Relaxed structures: amorphous Si0.7Er0.3O1.59N0.18 on GaN

The learned potential PET-MAD made the insulator by melting and quenching. DFT then relaxed each cell, the stacks only partly.

A periodic stack with two interfaces, and hydrogen caps where the channel is cut (Er13Ga120H18N129O75Si30), relaxed in r2SCAN:
385
Lattice="9.5674 5.5237 0 -9.5674 5.5237 0 0 0 47.1163" pbc="T T T"
Ga 4.817 2.798 0
Ga 0.036 5.492 0.04
Ga -6.401 5.587 0.002
Ga 1.636 2.802 0.112
Ga 3.219 5.562 0.107
Ga 4.774 8.27 0.067
Ga -3.199 5.505 0.274
N 4.902 4.655 0.542
N 0.022 7.389 0.486
N -1.562 10.101 0.525
N 0.033 1.837 0.58
N -1.608 4.533 0.567
N -7.954 4.598 0.596
N -4.817 4.632 0.64
N 3.241 1.913 0.71
N -3.193 7.357 0.661
N 3.196 7.375 0.725
N -3.197 1.885 0.763
N 1.625 4.609 0.769
Ga 0.013 7.384 2.509
Ga -1.588 10.124 2.524
Ga 1.589 10.119 2.542
Ga -3.192 1.844 2.644
Ga 0.003 1.835 2.559
Ga 3.197 1.851 2.621
Ga -4.805 4.6 2.614
Ga -1.583 4.577 2.592
Ga 4.805 4.617 2.556
Ga -3.189 7.382 2.621
Ga 3.179 7.371 2.615
Ga 1.602 4.602 2.651
N 0 0 3.237
N -4.784 2.762 3.237
N -1.595 2.762 3.237
N 1.595 2.762 3.237
N 4.784 2.762 3.237
N -6.378 5.524 3.237
N -3.189 5.524 3.237
N 0 5.524 3.237
N 3.189 5.524 3.237
N 6.378 5.524 3.237
N -1.595 8.286 3.237
N 1.595 8.286 3.237
Ga 0 0 5.194
Ga -4.784 2.762 5.194
Ga -1.595 2.762 5.194
Ga 1.595 2.762 5.194
Ga 4.784 2.762 5.194
Ga -6.378 5.524 5.194
Ga -3.189 5.524 5.194
Ga 0 5.524 5.194
Ga 3.189 5.524 5.194
Ga 6.378 5.524 5.194
Ga -1.595 8.286 5.194
Ga 1.595 8.286 5.194
N -3.189 1.841 5.835
N 0 1.841 5.835
N 3.189 1.841 5.835
N -7.973 4.603 5.835
N -4.784 4.603 5.835
N -1.595 4.603 5.835
N 1.595 4.603 5.835
N 4.784 4.603 5.835
N 7.973 4.603 5.835
N -3.189 7.365 5.835
N 0 7.365 5.835
N 3.189 7.365 5.835
Ga -3.189 1.841 7.792
Ga 0 1.841 7.792
Ga 3.189 1.841 7.792
Ga -7.973 4.603 7.792
Ga -4.784 4.603 7.792
Ga -1.595 4.603 7.792
Ga 1.595 4.603 7.792
Ga 4.784 4.603 7.792
Ga 7.973 4.603 7.792
Ga -3.189 7.365 7.792
Ga 0 7.365 7.792
Ga 3.189 7.365 7.792
N 0 0 8.432
N -4.784 2.762 8.432
N -1.595 2.762 8.432
N 1.595 2.762 8.432
N 4.784 2.762 8.432
N -6.378 5.524 8.432
N -3.189 5.524 8.432
N 0 5.524 8.432
N 3.189 5.524 8.432
N 6.378 5.524 8.432
N -1.595 8.286 8.432
N 1.595 8.286 8.432
Ga 0 0 10.389
Ga -4.784 2.762 10.389
Ga -1.595 2.762 10.389
Ga 1.595 2.762 10.389
Ga 4.784 2.762 10.389
Ga -6.378 5.524 10.389
Ga -3.189 5.524 10.389
Ga 0 5.524 10.389
Ga 3.189 5.524 10.389
Ga 6.378 5.524 10.389
Ga -1.595 8.286 10.389
Ga 1.595 8.286 10.389
N -3.189 1.841 11.029
N 0 1.841 11.029
N 3.189 1.841 11.029
N -7.973 4.603 11.029
N -4.784 4.603 11.029
N -1.595 4.603 11.029
N 1.595 4.603 11.029
N 4.784 4.603 11.029
N 7.973 4.603 11.029
N -3.189 7.365 11.029
N 0 7.365 11.029
N 3.189 7.365 11.029
H -3.189 1.841 12.049
H 0 1.841 12.049
H 3.189 1.841 12.049
H -7.973 4.603 12.049
H -1.595 4.603 12.049
H 4.784 4.603 12.049
H -3.189 7.365 12.049
H 0 7.365 12.049
H 3.189 7.365 12.049
H -3.189 1.841 16.009
H 0 1.841 16.009
H 3.189 1.841 16.009
H -7.973 4.603 16.009
H -1.595 4.603 16.009
H 4.784 4.603 16.009
H -3.189 7.365 16.009
H 0 7.365 16.009
H 3.189 7.365 16.009
N -3.189 1.841 17.029
N 0 1.841 17.029
N 3.189 1.841 17.029
N -7.973 4.603 17.029
N -4.784 4.603 17.029
N -1.595 4.603 17.029
N 1.595 4.603 17.029
N 4.784 4.603 17.029
N 7.973 4.603 17.029
N -3.189 7.365 17.029
N 0 7.365 17.029
N 3.189 7.365 17.029
Ga 0 0 17.669
Ga -4.784 2.762 17.669
Ga -1.595 2.762 17.669
Ga 1.595 2.762 17.669
Ga 4.784 2.762 17.669
Ga -6.378 5.524 17.669
Ga -3.189 5.524 17.669
Ga 0 5.524 17.669
Ga 3.189 5.524 17.669
Ga 6.378 5.524 17.669
Ga -1.595 8.286 17.669
Ga 1.595 8.286 17.669
N 0 0 19.626
N -4.784 2.762 19.626
N -1.595 2.762 19.626
N 1.595 2.762 19.626
N 4.784 2.762 19.626
N -6.378 5.524 19.626
N -3.189 5.524 19.626
N 0 5.524 19.626
N 3.189 5.524 19.626
N 6.378 5.524 19.626
N -1.595 8.286 19.626
N 1.595 8.286 19.626
Ga -3.189 1.841 20.266
Ga 0 1.841 20.266
Ga 3.189 1.841 20.266
Ga -7.973 4.603 20.266
Ga -4.784 4.603 20.266
Ga -1.595 4.603 20.266
Ga 1.595 4.603 20.266
Ga 4.784 4.603 20.266
Ga 7.973 4.603 20.266
Ga -3.189 7.365 20.266
Ga 0 7.365 20.266
Ga 3.189 7.365 20.266
N -3.189 1.841 22.223
N 0 1.841 22.223
N 3.189 1.841 22.223
N -7.973 4.603 22.223
N -4.784 4.603 22.223
N -1.595 4.603 22.223
N 1.595 4.603 22.223
N 4.784 4.603 22.223
N 7.973 4.603 22.223
N -3.189 7.365 22.223
N 0 7.365 22.223
N 3.189 7.365 22.223
Ga 0 0 22.863
Ga -4.784 2.762 22.863
Ga -1.595 2.762 22.863
Ga 1.595 2.762 22.863
Ga 4.784 2.762 22.863
Ga -6.378 5.524 22.863
Ga -3.189 5.524 22.863
Ga 0 5.524 22.863
Ga 3.189 5.524 22.863
Ga 6.378 5.524 22.863
Ga -1.595 8.286 22.863
Ga 1.595 8.286 22.863
N 0 0 24.82
N -4.784 2.762 24.82
N -1.595 2.762 24.82
N 1.595 2.762 24.82
N 4.784 2.762 24.82
N -6.378 5.524 24.82
N -3.189 5.524 24.82
N 0 5.524 24.82
N 3.189 5.524 24.82
N 6.378 5.524 24.82
N -1.595 8.286 24.82
N 1.595 8.286 24.82
Ga 4.764 4.603 25.43
Ga -3.205 7.373 25.424
Ga -1.587 10.129 25.398
Ga -3.194 1.843 25.468
Ga -0.006 1.844 25.497
Ga -7.96 4.598 25.549
Ga -4.789 4.598 25.492
Ga -1.594 4.601 25.464
Ga 1.588 4.594 25.456
Ga -6.389 7.35 25.485
Ga 0.019 7.366 25.454
Ga 3.19 7.365 25.498
N 4.693 4.616 27.34
N -1.573 10.103 27.298
N -4.764 4.57 27.445
N -1.611 4.601 27.425
N 1.524 4.565 27.383
N -6.424 7.319 27.421
N 6.365 7.325 27.42
N -3.245 7.411 27.36
N 0.02 7.363 27.418
N -0.051 1.828 27.488
N 3.183 7.364 27.458
N 1.617 10.106 27.602
Ga 6.338 5.455 27.907
Ga -1.614 8.279 27.862
Ga 4.717 2.803 28.002
Ga -0.022 5.515 28.002
Ga -3.207 5.557 27.995
Ga 1.557 2.729 28.085
Ga -1.661 2.761 28.109
Ga 3.131 5.511 28.072
Ga 4.793 8.247 28.118
Ga -0.044 11.02 28.071
Ga 1.613 8.234 28.222
Ga -6.3 5.53 28.262
O 6.393 4.705 29.548
O -2.885 6.083 29.729
O 4.266 2.861 29.799
O -1.899 2.911 29.94
N 2.686 5.243 29.878
O 8.971 5.407 29.863
O -1.43 8.282 29.852
O 1.595 2.744 29.973
O -5.777 5.476 30.018
O -0.13 5.985 29.966
O 4.935 8.143 29.97
O 1.816 7.81 30.093
Si -1.806 9.913 30.302
Si 2.934 3.646 30.477
Si -1.585 6.679 30.498
Si 1.56 6.259 30.678
Si -3.252 2.656 30.903
Er -4.704 6.869 31.405
Er -0.276 1.768 31.533
Er -6.197 3.823 31.552
O 6.757 6.776 31.569
O -2.044 9.829 31.844
O -8.018 4.942 31.856
O -3.625 3.834 31.972
O -2.078 6.578 31.992
N 3.266 3.477 32.081
O 1.416 5.908 32.197
O -0.564 3.636 32.526
O -5.88 5.815 32.804
Si 7.029 5.472 32.908
O 5.339 5.367 33.123
O -1.25 0.915 33.245
O 1.268 1.719 33.18
Si 4.381 4.02 33.173
Si -7.519 5.785 33.163
O -4.051 8.313 33.308
Er -2.062 4.823 33.417
Er 1.235 4.079 33.641
O 3.273 8.469 33.658
O 7.459 4.425 34.223
Si -2.947 8.625 34.539
O 3.479 4.073 34.557
N -8 5.022 34.613
O -0.249 5.515 34.617
O -1.987 7.326 34.599
O 0.766 7.961 34.641
Si 2.098 8.937 34.739
Er -0.204 0.885 35.058
Si -0.441 7.026 35.141
O -3.051 3.94 35.212
Er 4.829 7.698 35.374
O 0.432 2.957 35.51
O 6.962 6.615 35.629
O 5.691 3.425 35.819
Si 4.287 4.264 36.036
O 4.374 5.838 36.169
O 2.876 8.714 36.18
O -0.643 7.315 36.722
Si -2.808 4.2 36.815
Si -0.004 3.073 37.078
O 3.503 3.439 37.133
O -7.421 6.61 37.225
Si 7.132 6.789 37.212
O -0.803 1.601 37.279
O -1.211 4.19 37.308
O -3.446 5.562 37.303
N -3.453 2.675 37.527
Er -7.517 4.62 37.78
Si 2.53 2.472 38.011
Si -0.949 7.871 38.196
N 1.093 3.356 38.299
O 6.957 5.546 38.256
N -0.302 9.407 38.641
O -2.531 8.308 38.656
Si -4.598 2.699 38.84
N -5.456 4.182 38.835
O 4.15 6.887 39.045
Er -4.158 6.259 39.142
Si -1.92 9.868 39.126
O -0.354 6.812 39.232
O -6.115 7.498 39.282
Er -0.209 4.666 39.667
O -7.634 4.889 40.012
O -2.559 5.094 40.048
O -3.794 2.719 40.345
Si -6.167 4.266 40.406
O 7.229 4.595 40.706
Er 0.776 8.14 40.669
N -1.222 3.122 40.991
Si -2.715 3.784 41.016
O 1.173 5.865 40.982
O 2.936 8.37 41.051
Er 4.298 6.639 41.245
Er -7.121 6.879 41.154
N -5.287 5.44 41.292
O 1.223 3.275 41.436
O 3.518 4.679 41.419
O 0.42 0.893 41.59
Si 1.985 4.705 41.78
Si -0.165 2.32 41.949
O -0.588 8.751 42.108
Si -1.896 9.641 42.247
O -3.268 4.113 42.505
Si -4.554 5.072 42.79
O -3.153 8.772 42.914
O 3.115 2.022 43.09
O 1.6 4.867 43.323
O 7.734 5.417 43.255
O 3.88 7.184 43.251
O -0.556 2.211 43.579
O -5.601 4.285 43.719
O -3.866 6.327 43.656
Si -3.425 7.791 44.163
Si -1.044 0.837 44.321
Si 3.73 8.31 44.363
Si 3.201 1.987 44.631
Si 1.688 4.686 44.862
O -9.47 5.555 45.144
O -4.836 8.193 45.143
O -2.233 7.9 45.249
O 2.317 8.415 45.225
O 2.069 3.054 45.338
O -6.511 6.147 45.421
O 4.964 8.136 45.436
O 0.216 4.921 45.464
O 2.911 5.51 45.465
O -2.062 1.295 45.613
Ga 1.726 8.293 46.924
Ga -1.631 2.616 47.037
Ga -9.5 5.501 46.957
Ga -1.627 8.246 46.959
Ga 6.517 5.687 47.061

A periodic stack with two interfaces, and hydrogen caps where the channel is cut (Er13Ga120H18N129O75Si30), relaxed in r2SCAN:
385
Lattice="9.5674 5.5237 0 -9.5674 5.5237 0 0 0 45.904" pbc="T T T"
Ga 1.602 2.736 0.029
Ga 0.02 5.535 0.03
Ga 3.166 5.534 0.024
Ga 6.278 5.526 0.024
Ga -3.159 5.559 0.022
Ga -1.559 8.313 0.013
Ga 4.772 2.807 0.054
Ga -6.33 5.527 0.08
N -1.596 4.566 0.543
N 0.012 1.8 0.618
N -3.186 1.855 0.61
N -7.92 4.581 0.575
N -4.736 4.615 0.594
N 7.927 4.637 0.621
N -3.192 7.391 0.615
N 1.554 4.555 0.677
N 4.713 4.58 0.742
N -6.339 7.344 0.667
N 0.032 7.366 0.682
N 3.181 7.369 0.668
Ga -3.186 1.846 2.569
Ga -0.002 1.834 2.57
Ga 3.194 1.843 2.617
Ga -4.776 4.601 2.591
Ga -1.588 4.591 2.559
Ga 1.59 4.599 2.602
Ga 4.771 4.603 2.64
Ga 7.964 4.611 2.576
Ga -3.188 7.375 2.592
Ga 0.014 7.367 2.593
Ga 3.178 7.367 2.587
Ga 1.598 10.112 2.563
N 0 0 3.237
N -4.784 2.762 3.237
N -1.595 2.762 3.237
N 1.595 2.762 3.237
N 4.784 2.762 3.237
N -6.378 5.524 3.237
N -3.189 5.524 3.237
N 0 5.524 3.237
N 3.189 5.524 3.237
N 6.378 5.524 3.237
N -1.595 8.286 3.237
N 1.595 8.286 3.237
Ga 0 0 5.194
Ga -4.784 2.762 5.194
Ga -1.595 2.762 5.194
Ga 1.595 2.762 5.194
Ga 4.784 2.762 5.194
Ga -6.378 5.524 5.194
Ga -3.189 5.524 5.194
Ga 0 5.524 5.194
Ga 3.189 5.524 5.194
Ga 6.378 5.524 5.194
Ga -1.595 8.286 5.194
Ga 1.595 8.286 5.194
N -3.189 1.841 5.835
N 0 1.841 5.835
N 3.189 1.841 5.835
N -7.973 4.603 5.835
N -4.784 4.603 5.835
N -1.595 4.603 5.835
N 1.595 4.603 5.835
N 4.784 4.603 5.835
N 7.973 4.603 5.835
N -3.189 7.365 5.835
N 0 7.365 5.835
N 3.189 7.365 5.835
Ga -3.189 1.841 7.792
Ga 0 1.841 7.792
Ga 3.189 1.841 7.792
Ga -7.973 4.603 7.792
Ga -4.784 4.603 7.792
Ga -1.595 4.603 7.792
Ga 1.595 4.603 7.792
Ga 4.784 4.603 7.792
Ga 7.973 4.603 7.792
Ga -3.189 7.365 7.792
Ga 0 7.365 7.792
Ga 3.189 7.365 7.792
N 0 0 8.432
N -4.784 2.762 8.432
N -1.595 2.762 8.432
N 1.595 2.762 8.432
N 4.784 2.762 8.432
N -6.378 5.524 8.432
N -3.189 5.524 8.432
N 0 5.524 8.432
N 3.189 5.524 8.432
N 6.378 5.524 8.432
N -1.595 8.286 8.432
N 1.595 8.286 8.432
Ga 0 0 10.389
Ga -4.784 2.762 10.389
Ga -1.595 2.762 10.389
Ga 1.595 2.762 10.389
Ga 4.784 2.762 10.389
Ga -6.378 5.524 10.389
Ga -3.189 5.524 10.389
Ga 0 5.524 10.389
Ga 3.189 5.524 10.389
Ga 6.378 5.524 10.389
Ga -1.595 8.286 10.389
Ga 1.595 8.286 10.389
N -3.189 1.841 11.029
N 0 1.841 11.029
N 3.189 1.841 11.029
N -7.973 4.603 11.029
N -4.784 4.603 11.029
N -1.595 4.603 11.029
N 1.595 4.603 11.029
N 4.784 4.603 11.029
N 7.973 4.603 11.029
N -3.189 7.365 11.029
N 0 7.365 11.029
N 3.189 7.365 11.029
H -3.189 1.841 12.049
H 0 1.841 12.049
H 3.189 1.841 12.049
H -7.973 4.603 12.049
H -1.595 4.603 12.049
H 4.784 4.603 12.049
H -3.189 7.365 12.049
H 0 7.365 12.049
H 3.189 7.365 12.049
H -3.189 1.841 16.009
H 0 1.841 16.009
H 3.189 1.841 16.009
H -7.973 4.603 16.009
H -1.595 4.603 16.009
H 4.784 4.603 16.009
H -3.189 7.365 16.009
H 0 7.365 16.009
H 3.189 7.365 16.009
N -3.189 1.841 17.029
N 0 1.841 17.029
N 3.189 1.841 17.029
N -7.973 4.603 17.029
N -4.784 4.603 17.029
N -1.595 4.603 17.029
N 1.595 4.603 17.029
N 4.784 4.603 17.029
N 7.973 4.603 17.029
N -3.189 7.365 17.029
N 0 7.365 17.029
N 3.189 7.365 17.029
Ga 0 0 17.669
Ga -4.784 2.762 17.669
Ga -1.595 2.762 17.669
Ga 1.595 2.762 17.669
Ga 4.784 2.762 17.669
Ga -6.378 5.524 17.669
Ga -3.189 5.524 17.669
Ga 0 5.524 17.669
Ga 3.189 5.524 17.669
Ga 6.378 5.524 17.669
Ga -1.595 8.286 17.669
Ga 1.595 8.286 17.669
N 0 0 19.626
N -4.784 2.762 19.626
N -1.595 2.762 19.626
N 1.595 2.762 19.626
N 4.784 2.762 19.626
N -6.378 5.524 19.626
N -3.189 5.524 19.626
N 0 5.524 19.626
N 3.189 5.524 19.626
N 6.378 5.524 19.626
N -1.595 8.286 19.626
N 1.595 8.286 19.626
Ga -3.189 1.841 20.266
Ga 0 1.841 20.266
Ga 3.189 1.841 20.266
Ga -7.973 4.603 20.266
Ga -4.784 4.603 20.266
Ga -1.595 4.603 20.266
Ga 1.595 4.603 20.266
Ga 4.784 4.603 20.266
Ga 7.973 4.603 20.266
Ga -3.189 7.365 20.266
Ga 0 7.365 20.266
Ga 3.189 7.365 20.266
N -3.189 1.841 22.223
N 0 1.841 22.223
N 3.189 1.841 22.223
N -7.973 4.603 22.223
N -4.784 4.603 22.223
N -1.595 4.603 22.223
N 1.595 4.603 22.223
N 4.784 4.603 22.223
N 7.973 4.603 22.223
N -3.189 7.365 22.223
N 0 7.365 22.223
N 3.189 7.365 22.223
Ga 0 0 22.863
Ga -4.784 2.762 22.863
Ga -1.595 2.762 22.863
Ga 1.595 2.762 22.863
Ga 4.784 2.762 22.863
Ga -6.378 5.524 22.863
Ga -3.189 5.524 22.863
Ga 0 5.524 22.863
Ga 3.189 5.524 22.863
Ga 6.378 5.524 22.863
Ga -1.595 8.286 22.863
Ga 1.595 8.286 22.863
N 0 0 24.82
N -4.784 2.762 24.82
N -1.595 2.762 24.82
N 1.595 2.762 24.82
N 4.784 2.762 24.82
N -6.378 5.524 24.82
N -3.189 5.524 24.82
N 0 5.524 24.82
N 3.189 5.524 24.82
N 6.378 5.524 24.82
N -1.595 8.286 24.82
N 1.595 8.286 24.82
Ga 0.022 1.847 25.411
Ga -1.588 4.618 25.42
Ga 6.365 7.36 25.448
Ga 3.179 1.846 25.5
Ga -7.967 4.603 25.453
Ga -4.778 4.612 25.45
Ga 1.591 4.591 25.472
Ga 4.776 4.6 25.48
Ga -3.197 7.371 25.494
Ga 0.001 7.369 25.502
Ga 3.179 7.381 25.544
Ga -1.589 10.116 25.467
N 0.043 1.882 27.312
N -1.564 4.612 27.335
N -7.968 4.635 27.364
N -4.743 4.636 27.36
N 1.609 4.584 27.398
N 6.374 7.329 27.436
N -1.584 10.103 27.439
N 3.163 1.853 27.461
N 4.772 4.628 27.479
N -3.225 7.395 27.451
N -0.008 7.375 27.457
N 3.171 7.421 27.618
Ga -1.551 2.754 27.808
Ga 0.023 0.063 27.991
Ga -6.36 5.51 27.999
Ga 6.404 5.479 27.973
Ga -3.141 5.551 28.026
Ga 0.012 5.524 28.057
Ga 3.139 5.522 28.085
Ga -1.605 8.255 28.145
Ga -4.727 2.836 28.152
Ga 1.579 2.758 28.172
Ga 4.743 2.757 28.163
Ga 1.5 8.399 28.204
O -1.472 2.79 29.719
N -0.068 0.443 29.787
O -6.196 5.385 29.827
O -2.49 5.397 29.777
O 0.388 5.461 29.84
N -4.204 3.392 29.882
O 2.992 4.964 29.948
O -1.8 8.104 29.941
O 1.03 8.974 29.881
O 4.417 2.932 29.959
N 1.277 2.849 30.162
Si -2.646 3.852 30.3
O 6.216 4.644 30.45
Si -0.186 1.939 30.583
Si 1.458 4.532 30.588
Si -5.303 4.391 30.809
Si 0.522 10.221 30.776
Si 4.519 4.481 30.861
Si -2.205 9.113 31.126
O 4.532 6.127 31.392
O 3.433 8.711 31.52
Er -6.29 7.113 31.608
O -0.829 9.834 31.684
O -2.329 3.957 31.834
O -8.016 5.419 31.816
O -4.718 5.553 31.803
O -0.604 1.849 32.118
O 4.15 3.705 32.241
O 1.433 4.777 32.185
Er -2.184 6.142 32.233
Si 4.006 7.38 32.271
O -2.878 8.305 32.363
O -0.189 6.783 32.59
Si 1.138 6.103 33.147
O 2.631 6.906 33.106
O 5.101 7.764 33.385
Er 0.56 0.397 33.702
O 2.529 1.538 33.739
Er -2.348 2.908 33.693
Er 5.477 4.063 34.028
O -2.025 5.014 34.1
O -0.568 1.955 34.724
O -1.903 9.763 34.732
O 1.063 5.945 34.763
O 3.722 3.556 34.983
Si 3.078 2.122 35.167
O -8.041 4.755 35.152
Er 3.237 7.074 35.319
O 5.169 5.889 35.355
Er -0.98 5.737 35.812
O -5.387 6.662 35.922
O -3.428 8.262 36.129
O -5.827 3.512 36.191
Si -2.117 9.274 36.225
O 1.847 2.235 36.256
N -2.593 2.264 36.314
Si -0.904 2.325 36.267
Si -7.249 4.248 36.441
O -0.421 3.843 36.633
Si 6.037 6.402 36.627
O -3.046 5.662 36.775
Si -4.09 6.905 36.886
O 2.891 5.95 37.048
O -1.094 8.324 37.048
O 1.46 8.49 37.024
O 7.064 5.086 37.108
O -0.176 1.279 37.351
O -7.319 5.424 37.607
Si 1.5 1.374 37.663
O 0.204 6.247 37.674
Er 1.508 4.338 37.808
Si 0.279 7.823 37.862
Er -3.519 3.747 38.011
N 5.293 6.759 38.11
Si 3.688 6.311 38.446
O -4.344 7.098 38.494
N 2.079 2.266 38.917
Er 7.71 6.139 38.995
O -1.903 2.738 39.198
O 3.213 4.972 39.245
O 2.929 7.569 39.166
O 0.096 8.291 39.422
O -5.063 4.178 39.454
O -2.232 5.151 39.579
O -0.032 10.908 39.58
O 0.323 4.274 39.721
Er -6.17 6.341 39.9
Si -1.215 3.963 40.054
O 7.157 4.183 40.143
Er -2.605 7.209 40.053
Si 3.368 8.765 40.17
Si 0.62 9.645 40.253
N -7.368 4.367 40.588
Er 2.25 4.212 40.947
O -4.222 6.804 41.495
O 3.82 7.96 41.526
O -1.294 3.416 41.626
Si 7.664 4.679 41.575
O 8.065 6.267 41.642
O 2.886 2.179 41.771
O -1.505 6.716 41.807
O -0.367 9.427 41.81
O 1.39 5.956 41.863
O 4.066 4.755 42.026
O -4.233 4.378 42.309
Si -1.838 2.151 42.482
O 6.134 7.497 42.479
Si -4.735 2.877 42.669
O 6.614 4.23 42.681
Si -4.241 5.869 42.79
Si 5.095 4.564 43.17
Si 3.224 2.145 43.322
Si 1.431 6.423 43.348
Si -1.477 6.685 43.366
Si 0.01 9.075 43.478
O -5.592 6.203 43.752
N 1.357 8.088 43.823
O -2.953 5.981 43.925
O -1.346 2.286 44.01
O 4.503 3.12 43.997
O -0.185 5.785 44.014
N -1.362 8.211 44.066
O 0.09 10.552 44.099
O 1.91 2.424 44.171
O 4.299 8.466 44.17
O 2.463 5.631 44.27
O 5.342 5.627 44.355
Ga 1.637 8.241 45.748
Ga -1.57 2.68 45.78
Ga 4.765 8.245 45.888
Ga 0.003 11.024 45.851
